Relaxed surfaces of Ho2Hg3Pb3 (Pmmm)

Miller indices refer to the conventional cell with roughly a = 4.7 Å, b = 4.8 Å, c = 9.2 Å. A slab's termination, or an adsorbate's site, needn't be the most stable one. Unless it was free, the lattice is the bulk crystal's, which may come from another functional.

A (112) slab with H added as an adsorbate (1 H, 9 Hg, 6 Ho and 9 Pb atoms), relaxed in RPBE with the first 16 atoms held:
25
Lattice="6.8471 0 0 -0.3105 11.5923 0 0 0 20.9337" pbc="T T F"
Pb 4.83 10.603 6.108
Hg 3.376 1.926 6.159
Pb 1.594 4.763 6.278
Pb 5.09 4.778 6.259
Hg -0.196 7.705 6.43
Hg 1.291 10.68 6.423
Ho -0.051 1.903 6.631
Ho 3.299 7.632 6.718
Ho 3.179 11.456 8.984
Pb 1.789 2.769 9.217
Pb 5.213 2.769 9.217
Hg 3.635 5.706 9.197
Pb 1.634 8.565 9.217
Hg 5.058 8.565 9.217
Hg 6.481 11.424 9.236
Ho 0.089 5.674 9.45
Ho 3.612 3.594 11.796
Ho -0.074 9.415 11.783
Pb 1.953 0.76 12.026
Hg 1.877 6.283 12.065
Pb 5.271 0.666 12.186
Hg 0.097 3.468 12.256
Pb 5.224 6.406 12.272
Hg 3.6 9.287 12.306
H 1.696 9.136 12.967

A (112) slab with H added as an adsorbate (1 H, 9 Hg, 6 Ho and 9 Pb atoms), relaxed in RPBE with the first 16 atoms held:
25
Lattice="6.8471 0 0 -0.3105 11.5923 0 0 0 20.9337" pbc="T T F"
Pb 4.83 10.603 6.108
Hg 3.376 1.926 6.159
Pb 1.594 4.763 6.278
Pb 5.09 4.778 6.259
Hg -0.196 7.705 6.43
Hg 1.291 10.68 6.423
Ho -0.051 1.903 6.631
Ho 3.299 7.632 6.718
Ho 3.179 11.456 8.984
Pb 1.789 2.769 9.217
Pb 5.213 2.769 9.217
Hg 3.635 5.706 9.197
Pb 1.634 8.565 9.217
Hg 5.058 8.565 9.217
Hg 6.481 11.424 9.236
Ho 0.089 5.674 9.45
H 6.323 7.052 11.097
Ho -0.083 9.259 11.726
Ho 3.595 3.563 11.804
Hg 2.294 6.463 12.031
Pb 1.999 0.647 12.146
Pb 5.358 0.701 12.143
Hg 3.504 9.337 12.097
Hg 0.281 3.577 12.203
Pb 5.478 6.348 12.88

A (112) slab (9 Hg, 6 Ho and 9 Pb atoms), relaxed in RPBE with the first 16 atoms held:
24
Lattice="6.8471 0 0 -0.3105 11.5923 0 0 0 20.9337" pbc="T T F"
Pb 4.83 10.603 6.108
Hg 3.376 1.926 6.159
Pb 1.594 4.763 6.278
Pb 5.09 4.778 6.259
Hg -0.196 7.705 6.43
Hg 1.291 10.68 6.423
Ho -0.051 1.903 6.631
Ho 3.299 7.632 6.718
Ho 3.179 11.456 8.984
Pb 1.789 2.769 9.217
Pb 5.213 2.769 9.217
Hg 3.635 5.706 9.197
Pb 1.634 8.565 9.217
Hg 5.058 8.565 9.217
Hg 6.481 11.424 9.236
Ho 0.089 5.674 9.45
Ho -0.033 9.481 11.709
Ho 3.626 3.633 11.801
Hg 1.96 6.428 12.033
Hg 3.438 9.412 12.014
Pb 1.966 0.783 12.118
Pb 5.336 0.749 12.175
Hg 0.173 3.608 12.263
Pb 5.26 6.51 12.312
